Relaxed structures from a DFT study of these cases:
- the reaction [C4H4N]* + MoCl5 → Cl* + [C4H4N]MoCl4 at a full inhibitor layer of pyrrole (bound by pyrrole + OH* → C4H4N* + H2O; 2.7 per nm²), less one molecule per cell, on amorphous Al2O3 with 7.2 OH per nm²
- MoCl5 adsorbed on a full inhibitor layer of pyrrole (bound by pyrrole + OH* → C4H4N* + H2O; 2.7 per nm²), less one molecule per cell, on amorphous Al2O3 with 7.2 OH per nm²
- the reaction O-H* + MoCl5 → O-MoCl4* + HCl at a full inhibitor layer of pyrrole (bound by pyrrole + OH* → C4H4N* + H2O; 2.7 per nm²), less one molecule per cell, on amorphous Al2O3 with 7.2 OH per nm²
- the reaction [C4H4N]* + MoCl5 → Cl* + [C4H4N]MoCl4 at a full inhibitor layer of pyrrole (bound by pyrrole + OH* → C4H4N* + H2O; 2.7 per nm²) on amorphous Al2O3 with 7.2 OH per nm²
- the reaction MoCl5 → MoCl4* + Cl* at a full inhibitor layer of pyrrole (bound by pyrrole + OH* → C4H4N* + H2O; 2.7 per nm²) on amorphous Al2O3 with 7.2 OH per nm²
- the reaction O-H* + MoCl5 → O-MoCl4* + HCl at a full inhibitor layer of pyrrole (bound by pyrrole + OH* → C4H4N* + H2O; 2.7 per nm²) on amorphous Al2O3 with 7.2 OH per nm²
- MoCl5 adsorbed on a full inhibitor layer of pyrrole (bound by pyrrole + OH* → C4H4N* + H2O; 2.7 per nm²) on amorphous Al2O3 with 7.2 OH per nm²

They can include metastable forms and reference structures, such as a clean host or a free molecule. Learned potentials proposed many of the starting structures, and made any amorphous part.

A slab (Al36C8H20N2O59), relaxed in r2SCAN+rVV10 with the first 52 atoms held:
125
Lattice="10.3634 0 0 -0.0736 10.699 0 0 0 27.5" pbc="T T F"
H 0.559 4.656 6
H 9.607 0.713 6.199
H 5.632 10.403 6.731
O 0.467 5.129 6.829
O 9.748 10.666 6.761
H 9.216 6.821 7.071
O 5.081 10.394 7.52
H 5.85 3.325 7.611
H 1.074 0.032 7.696
O 8.667 6.339 7.703
O 9.895 2.857 7.856
O 7.309 9.059 7.923
O 7.394 1.112 8.008
O 5.21 2.731 8.013
O 2.407 3.369 8.13
Al 9.449 4.684 8.081
Al 1.776 5.05 8.104
O 2.843 6.349 8.106
Al 8.641 10.293 8.097
O 1.708 0.529 8.281
Al 1.059 2.227 8.485
Al 5.694 1.061 8.626
O 7.882 4.029 8.639
O 9.609 8.793 8.656
Al 8.473 2.212 8.85
Al 5.698 9.097 8.78
Al 8.071 7.672 8.858
O 3.776 9.044 9.201
Al 3.864 3.176 9.336
O 0.419 4.942 9.326
O 9.387 0.712 9.424
Al 3.141 7.388 9.432
O 4.031 1.361 9.509
O 6.329 7.542 9.528
Al 2.936 10.63 9.5
O 5.972 10.427 9.972
Al 6.879 4.149 10.114
O 0.801 2.328 10.245
O 5.134 4.168 10.174
Al 10.305 8.272 10.16
O 1.593 7.613 10.329
O 9.011 7.104 10.36
O 7.605 2.534 10.503
O 2.728 4.054 10.619
Al 0.226 0.58 10.739
O 4.096 6.629 10.674
Al 0.954 4.024 10.781
O 1.936 10.629 10.955
O 7.274 5.504 11.122
Al 5.875 6.843 11.183
O 9.971 9.604 11.252
Al 4.009 4.947 11.604
Al 5.871 10.116 11.637
Al 8.888 5.933 11.698
O 10.077 4.588 11.941
Al 8.005 1.817 12.096
Al 2.01 7.283 12.089
O 9.716 1.285 12.197
O 6.371 8.461 12.205
O 4.386 10.568 12.508
O 6.865 0.546 12.589
O 2.49 5.646 12.588
O 5.245 5.968 12.617
O 0.312 7.462 12.688
Al 2.558 10.421 12.674
O 4.46 3.601 12.829
Al 10.118 9.162 12.902
O 2.769 8.554 13.063
O 7.571 3.107 13.177
O 2.321 1.463 13.342
O 8.65 5.958 13.507
O 0.916 10.26 13.51
Al 0.4 1.25 13.705
Al 5.996 3.371 13.81
Al 9.745 4.401 13.819
Al 3.515 2.558 13.877
Al 7.1 8.545 13.882
Al 5.432 0.258 14.013
O 8.848 8.637 13.963
O 0.139 2.902 14.243
Al 2.287 5.408 14.328
Al 5.164 6.176 14.32
O 5.087 1.914 14.523
Al 9.988 7.082 14.458
O 0.591 5.553 14.563
O 6.521 7.177 14.797
O 6.683 10.03 14.815
O 6.057 4.753 14.932
O 3.525 6.603 14.859
Al 2.893 8.358 14.927
O 4.021 9.911 14.935
O 9.493 0.825 14.978
O 2.855 3.829 14.973
Al 7.675 5.663 15.098
O 1.029 8.086 15.192
O 8.665 4.197 15.352
Al 9.284 2.55 15.666
Al 8.096 10.666 15.727
H 2.482 3.616 15.863
O 8.891 6.784 15.939
H 4.194 9.983 15.887
H 0.902 8.223 16.141
O 7.749 1.626 16.37
H 8.606 7.625 16.358
N 3.047 8.437 16.849
O 8.461 9.403 16.857
H 7.068 1.951 16.96
H 0.847 0.689 17.137
N 0.157 2.706 17.071
H 2.781 10.54 17.17
C 1.075 1.723 17.35
H 0.185 4.827 17.294
H 3.156 6.365 17.341
C 0.719 3.901 17.443
C 2.837 9.561 17.623
C 3 7.366 17.71
H 8.904 9.579 17.688
C 2.214 2.279 17.901
C 1.986 3.682 17.958
H 3.08 1.751 18.269
H 2.638 4.425 18.392
C 2.664 9.207 18.946
C 2.768 7.798 18.999
H 2.484 9.884 19.767
H 2.699 7.174 19.877

A slab (Al36C8Cl5H20MoN2O59, net moment 1 μB), relaxed in r2SCAN+rVV10 with the first 52 atoms held:
131
Lattice="10.3634 0 0 -0.0736 10.699 0 0 0 27.5" pbc="T T F"
H 0.559 4.656 6
H 9.607 0.713 6.199
H 5.632 10.403 6.731
O 0.467 5.129 6.829
O 9.748 10.666 6.761
H 9.216 6.821 7.071
O 5.081 10.394 7.52
H 5.85 3.325 7.611
H 1.074 0.032 7.696
O 8.667 6.339 7.703
O 9.895 2.857 7.856
O 7.309 9.059 7.923
O 7.394 1.112 8.008
O 5.21 2.731 8.013
O 2.407 3.369 8.13
Al 9.449 4.684 8.081
Al 1.776 5.05 8.104
O 2.843 6.349 8.106
Al 8.641 10.293 8.097
O 1.708 0.529 8.281
Al 1.059 2.227 8.485
Al 5.694 1.061 8.626
O 7.882 4.029 8.639
O 9.609 8.793 8.656
Al 8.473 2.212 8.85
Al 5.698 9.097 8.78
Al 8.071 7.672 8.858
O 3.776 9.044 9.201
Al 3.864 3.176 9.336
O 0.419 4.942 9.326
O 9.387 0.712 9.424
Al 3.141 7.388 9.432
O 4.031 1.361 9.509
O 6.329 7.542 9.528
Al 2.936 10.63 9.5
O 5.972 10.427 9.972
Al 6.879 4.149 10.114
O 0.801 2.328 10.245
O 5.134 4.168 10.174
Al 10.305 8.272 10.16
O 1.593 7.613 10.329
O 9.011 7.104 10.36
O 7.605 2.534 10.503
O 2.728 4.054 10.619
Al 0.226 0.58 10.739
O 4.096 6.629 10.674
Al 0.954 4.024 10.781
O 1.936 10.629 10.955
O 7.274 5.504 11.122
Al 5.875 6.843 11.183
O 9.971 9.604 11.252
Al 4.009 4.947 11.604
Al 5.886 10.104 11.643
Al 8.883 5.942 11.723
O 10.065 4.568 11.951
Al 8.011 1.808 12.085
Al 1.999 7.281 12.082
O 9.729 1.296 12.21
O 6.384 8.443 12.21
O 4.382 10.522 12.518
O 6.87 0.548 12.581
O 2.487 5.654 12.561
O 5.234 5.977 12.615
O 0.29 7.449 12.665
Al 2.545 10.388 12.67
O 4.498 3.588 12.798
Al 10.101 9.146 12.901
O 2.758 8.533 13.08
O 7.621 3.094 13.182
O 2.319 1.425 13.318
O 8.633 5.963 13.538
O 0.904 10.237 13.511
Al 0.401 1.222 13.712
Al 3.522 2.543 13.8
Al 6.025 3.325 13.798
Al 9.706 4.385 13.822
Al 7.097 8.484 13.899
Al 5.376 0.215 14.033
O 8.839 8.642 13.979
O 0.204 2.89 14.32
Al 2.282 5.396 14.293
Al 5.174 6.141 14.32
Al 9.969 7.054 14.437
O 5.062 1.887 14.487
O 0.588 5.532 14.534
O 2.602 3.714 14.803
O 6.504 7.146 14.848
O 6.647 9.992 14.787
H 1.656 3.349 14.871
O 6.037 4.7 14.898
O 3.523 6.555 14.867
Al 2.877 8.317 14.946
O 9.502 0.807 14.999
O 3.997 9.866 14.992
O 1.007 8.069 15.165
O 8.69 4.173 15.34
Al 7.631 5.614 15.285
Al 8.072 0.057 15.653
Al 9.256 2.538 15.705
O 8.93 6.771 15.913
H 4.2 9.953 15.937
H 0.858 8.234 16.106
O 7.626 1.725 16.166
H 9.015 7.115 16.813
H 7.035 1.902 16.911
N 2.931 8.361 16.885
O 8.218 9.73 17.078
N 10.339 2.649 17.225
H 0.153 4.772 17.323
H 2.812 6.264 17.293
H 2.772 10.471 17.297
H 0.359 0.598 17.694
C 0.515 3.822 17.692
Cl 6.869 5.219 17.67
C 2.64 7.263 17.662
C 2.648 9.463 17.668
C 0.626 1.63 17.873
Cl 5.929 0.531 18.32
H 7.643 6.103 18.343
C 1.51 3.548 18.626
C 1.583 2.152 18.741
Mo 7.397 9.443 18.653
C 2.174 7.661 18.907
Cl 5.581 8.143 18.924
C 2.18 9.066 18.912
Cl 8.816 7.483 19.025
H 2.096 4.277 19.163
H 2.237 1.584 19.383
H 1.883 7.009 19.716
H 1.891 9.717 19.722
Cl 8.337 10.464 20.42

A slab (Al36C8Cl4H19MoN2O59, net moment 1 μB), relaxed in r2SCAN+rVV10 with the first 52 atoms held:
129
Lattice="10.3634 0 0 -0.0736 10.699 0 0 0 27.5" pbc="T T F"
H 0.559 4.656 6
H 9.607 0.713 6.199
H 5.632 10.403 6.731
O 0.467 5.129 6.829
O 9.748 10.666 6.761
H 9.216 6.821 7.071
O 5.081 10.394 7.52
H 5.85 3.325 7.611
H 1.074 0.032 7.696
O 8.667 6.339 7.703
O 9.895 2.857 7.856
O 7.309 9.059 7.923
O 7.394 1.112 8.008
O 5.21 2.731 8.013
O 2.407 3.369 8.13
Al 9.449 4.684 8.081
Al 1.776 5.05 8.104
O 2.843 6.349 8.106
Al 8.641 10.293 8.097
O 1.708 0.529 8.281
Al 1.059 2.227 8.485
Al 5.694 1.061 8.626
O 7.882 4.029 8.639
O 9.609 8.793 8.656
Al 8.473 2.212 8.85
Al 5.698 9.097 8.78
Al 8.071 7.672 8.858
O 3.776 9.044 9.201
Al 3.864 3.176 9.336
O 0.419 4.942 9.326
O 9.387 0.712 9.424
Al 3.141 7.388 9.432
O 4.031 1.361 9.509
O 6.329 7.542 9.528
Al 2.936 10.63 9.5
O 5.972 10.427 9.972
Al 6.879 4.149 10.114
O 0.801 2.328 10.245
O 5.134 4.168 10.174
Al 10.305 8.272 10.16
O 1.593 7.613 10.329
O 9.011 7.104 10.36
O 7.605 2.534 10.503
O 2.728 4.054 10.619
Al 0.226 0.58 10.739
O 4.096 6.629 10.674
Al 0.954 4.024 10.781
O 1.936 10.629 10.955
O 7.274 5.504 11.122
Al 5.875 6.843 11.183
O 9.971 9.604 11.252
Al 4.009 4.947 11.604
Al 5.87 10.12 11.644
Al 8.891 5.926 11.703
O 10.071 4.557 11.953
Al 8.003 1.813 12.091
Al 2.005 7.282 12.085
O 9.727 1.311 12.203
O 6.369 8.454 12.194
O 4.373 10.53 12.535
O 6.864 0.556 12.573
O 2.491 5.655 12.571
O 5.235 5.969 12.614
O 0.298 7.439 12.664
Al 2.535 10.397 12.679
O 4.492 3.592 12.811
Al 10.105 9.14 12.898
O 2.741 8.541 13.093
O 7.603 3.107 13.183
O 2.31 1.427 13.323
O 8.632 5.93 13.507
O 0.884 10.246 13.527
Al 0.369 1.231 13.719
Al 3.516 2.539 13.809
Al 6.012 3.33 13.814
Al 9.715 4.362 13.829
Al 7.099 8.512 13.87
O 8.841 8.596 13.947
Al 5.37 0.207 14.061
Al 2.276 5.395 14.304
Al 5.159 6.156 14.317
O 0.217 2.895 14.352
Al 9.968 7.058 14.432
O 5.063 1.889 14.502
O 0.578 5.531 14.541
O 2.604 3.717 14.811
O 6.519 7.147 14.782
O 6.676 10.002 14.775
H 1.657 3.348 14.888
O 6.037 4.721 14.924
O 3.515 6.561 14.878
O 9.417 0.857 14.954
Al 2.856 8.319 14.966
O 4.011 9.85 15.008
Al 7.647 5.625 15.112
O 0.993 8.063 15.195
O 8.654 4.158 15.35
Al 8.081 0.022 15.716
Al 9.242 2.531 15.756
O 8.878 6.746 15.886
H 4.252 9.886 15.954
H 0.8 8.251 16.128
O 7.655 1.649 16.358
H 9.281 6.578 16.755
N 2.954 8.377 16.902
O 8.657 9.576 16.884
H 7.09 1.836 17.111
H 0.355 4.748 17.208
H 2.054 10.299 17.231
N 10.305 2.653 17.273
H 3.828 6.5 17.416
C 0.543 3.81 17.709
C 2.439 9.391 17.677
C 3.397 7.42 17.775
Cl 5.895 9.943 17.887
H 0.003 0.637 17.99
C 0.364 1.648 18.113
Cl 6.688 6.758 18.186
Mo 7.933 8.683 18.269
Cl 9.942 7.475 18.614
C 1.34 3.543 18.81
C 2.556 9.073 19.03
C 1.227 2.162 19.065
C 3.172 7.824 19.092
H 1.91 4.27 19.367
H 1.703 1.607 19.858
H 2.23 9.687 19.854
H 3.43 7.263 19.976
Cl 8.195 9.721 20.247

A slab (Al36C8Cl5H20MoN2O59, net moment 1 μB), relaxed in r2SCAN+rVV10 with the first 52 atoms held:
131
Lattice="10.3634 0 0 -0.0736 10.699 0 0 0 27.5" pbc="T T F"
H 0.559 4.656 6
H 9.607 0.713 6.199
H 5.632 10.403 6.731
O 0.467 5.129 6.829
O 9.748 10.666 6.761
H 9.216 6.821 7.071
O 5.081 10.394 7.52
H 5.85 3.325 7.611
H 1.074 0.032 7.696
O 8.667 6.339 7.703
O 9.895 2.857 7.856
O 7.309 9.059 7.923
O 7.394 1.112 8.008
O 5.21 2.731 8.013
O 2.407 3.369 8.13
Al 9.449 4.684 8.081
Al 1.776 5.05 8.104
O 2.843 6.349 8.106
Al 8.641 10.293 8.097
O 1.708 0.529 8.281
Al 1.059 2.227 8.485
Al 5.694 1.061 8.626
O 7.882 4.029 8.639
O 9.609 8.793 8.656
Al 8.473 2.212 8.85
Al 5.698 9.097 8.78
Al 8.071 7.672 8.858
O 3.776 9.044 9.201
Al 3.864 3.176 9.336
O 0.419 4.942 9.326
O 9.387 0.712 9.424
Al 3.141 7.388 9.432
O 4.031 1.361 9.509
O 6.329 7.542 9.528
Al 2.936 10.63 9.5
O 5.972 10.427 9.972
Al 6.879 4.149 10.114
O 0.801 2.328 10.245
O 5.134 4.168 10.174
Al 10.305 8.272 10.16
O 1.593 7.613 10.329
O 9.011 7.104 10.36
O 7.605 2.534 10.503
O 2.728 4.054 10.619
Al 0.226 0.58 10.739
O 4.096 6.629 10.674
Al 0.954 4.024 10.781
O 1.936 10.629 10.955
O 7.274 5.504 11.122
Al 5.875 6.843 11.183
O 9.971 9.604 11.252
Al 4.009 4.947 11.604
Al 5.904 10.116 11.636
Al 8.886 5.925 11.712
O 10.079 4.559 11.975
Al 8.013 1.817 12.094
Al 1.985 7.269 12.062
O 9.739 1.313 12.232
O 6.386 8.441 12.183
O 4.394 10.555 12.455
O 6.903 0.539 12.573
O 2.463 5.646 12.555
O 5.238 5.973 12.612
O 0.307 7.471 12.719
Al 2.56 10.416 12.702
O 4.473 3.617 12.825
Al 10.098 9.167 12.906
O 2.768 8.524 13.003
O 7.587 3.11 13.176
O 2.275 1.474 13.281
O 8.645 5.968 13.515
O 0.902 10.241 13.547
Al 0.373 1.224 13.769
Al 3.485 2.561 13.811
Al 6.001 3.341 13.814
Al 9.723 4.381 13.86
Al 7.083 8.513 13.86
Al 5.316 0.232 14.015
O 8.834 8.661 13.991
Al 2.265 5.411 14.287
Al 5.157 6.15 14.312
O 5.035 1.903 14.479
O 0.184 2.887 14.451
Al 10.001 7.1 14.503
O 0.575 5.556 14.578
O 6.54 9.965 14.749
O 2.578 3.742 14.814
O 3.506 6.585 14.823
O 6.505 7.156 14.794
Al 2.864 8.353 14.826
O 3.698 10.035 14.786
H 1.635 3.36 14.899
O 6.038 4.732 14.929
O 9.405 0.818 15.009
Al 7.657 5.67 15.099
O 8.626 4.196 15.329
O 1.092 8.088 15.28
H 3.41 10.55 15.583
Al 7.935 10.664 15.664
Al 9.122 2.528 15.756
O 8.875 6.801 15.947
O 7.478 1.638 16.147
H 0.926 8.407 16.2
H 8.578 7.639 16.361
Cl 2.423 1.015 16.742
H 6.738 1.887 16.708
O 8.284 9.473 16.885
Cl 3.585 8.256 17.087
H 1.232 3.759 17.179
N 9.773 2.684 17.503
H 7.597 9.366 17.551
H 0.129 0.369 17.687
Cl 5.152 0.151 17.906
C 0.499 3.426 17.897
N 0.949 9.137 17.957
C 0.472 10.355 18.375
H 8.12 1.868 18.608
C 9.039 2.433 18.646
Mo 2.854 10.182 18.644
H 1.799 7.492 19.041
C 1.395 8.489 19.092
C 0.47 3.63 19.261
C 9.662 2.997 19.74
H 1.211 4.158 19.84
C 0.643 10.509 19.76
Cl 3.159 1.382 19.977
Cl 4.173 8.955 20.208
C 1.231 9.318 20.224
H 0.493 0.709 20.311
H 9.305 2.965 20.759
H 1.557 9.1 21.227

A slab (Al36C4ClH16NO59), relaxed in r2SCAN+rVV10 with the first 52 atoms held:
117
Lattice="10.3634 0 0 -0.0736 10.699 0 0 0 27.5" pbc="T T F"
H 0.559 4.656 6
H 9.607 0.713 6.199
H 5.632 10.403 6.731
O 0.467 5.129 6.829
O 9.748 10.666 6.761
H 9.216 6.821 7.071
O 5.081 10.394 7.52
H 5.85 3.325 7.611
H 1.074 0.032 7.696
O 8.667 6.339 7.703
O 9.895 2.857 7.856
O 7.309 9.059 7.923
O 7.394 1.112 8.008
O 5.21 2.731 8.013
O 2.407 3.369 8.13
Al 9.449 4.684 8.081
Al 1.776 5.05 8.104
O 2.843 6.349 8.106
Al 8.641 10.293 8.097
O 1.708 0.529 8.281
Al 1.059 2.227 8.485
Al 5.694 1.061 8.626
O 7.882 4.029 8.639
O 9.609 8.793 8.656
Al 8.473 2.212 8.85
Al 5.698 9.097 8.78
Al 8.071 7.672 8.858
O 3.776 9.044 9.201
Al 3.864 3.176 9.336
O 0.419 4.942 9.326
O 9.387 0.712 9.424
Al 3.141 7.388 9.432
O 4.031 1.361 9.509
O 6.329 7.542 9.528
Al 2.936 10.63 9.5
O 5.972 10.427 9.972
Al 6.879 4.149 10.114
O 0.801 2.328 10.245
O 5.134 4.168 10.174
Al 10.305 8.272 10.16
O 1.593 7.613 10.329
O 9.011 7.104 10.36
O 7.605 2.534 10.503
O 2.728 4.054 10.619
Al 0.226 0.58 10.739
O 4.096 6.629 10.674
Al 0.954 4.024 10.781
O 1.936 10.629 10.955
O 7.274 5.504 11.122
Al 5.875 6.843 11.183
O 9.971 9.604 11.252
Al 4.009 4.947 11.604
Al 5.881 10.117 11.637
Al 8.888 5.932 11.7
O 10.083 4.593 11.946
Al 8.005 1.82 12.099
Al 2.005 7.281 12.086
O 9.716 1.288 12.188
O 6.374 8.457 12.201
O 4.39 10.559 12.499
O 6.869 0.548 12.59
O 2.495 5.652 12.597
O 5.24 5.973 12.623
O 0.31 7.466 12.695
Al 2.561 10.427 12.678
O 4.468 3.597 12.813
Al 10.114 9.169 12.904
O 2.766 8.553 13.051
O 7.572 3.111 13.18
O 2.314 1.478 13.31
O 8.652 5.952 13.513
O 0.918 10.262 13.515
Al 0.397 1.253 13.692
Al 5.993 3.372 13.805
Al 9.755 4.404 13.827
Al 3.507 2.568 13.859
Al 7.093 8.54 13.878
Al 5.404 0.261 14.013
O 8.841 8.641 13.965
O 0.14 2.9 14.238
Al 2.292 5.429 14.339
Al 5.16 6.182 14.329
O 5.076 1.919 14.517
Al 9.984 7.085 14.462
O 0.595 5.56 14.575
O 6.524 7.172 14.799
O 6.641 10.016 14.809
O 9.448 0.82 14.926
O 6.056 4.751 14.932
O 3.522 6.64 14.878
Al 2.863 8.385 14.905
O 3.9 9.99 14.908
O 2.87 3.848 14.951
Al 7.676 5.654 15.102
O 1.029 8.091 15.2
O 8.677 4.19 15.368
Al 9.284 2.529 15.652
Al 8.065 10.665 15.703
H 2.532 3.622 15.86
O 8.888 6.785 15.942
H 3.879 10.188 15.86
H 0.914 8.248 16.148
O 7.74 1.623 16.365
H 8.595 7.627 16.353
O 8.448 9.41 16.838
H 0.92 0.522 16.87
H 7.06 1.952 16.953
N 0.231 2.548 17.011
C 1.161 1.54 17.144
Cl 3.016 8.6 17.195
C 0.836 3.704 17.426
H 0.304 4.643 17.385
C 2.343 2.046 17.645
H 8.875 9.608 17.672
C 2.14 3.445 17.821
H 3.223 1.474 17.901
H 2.831 4.16 18.244
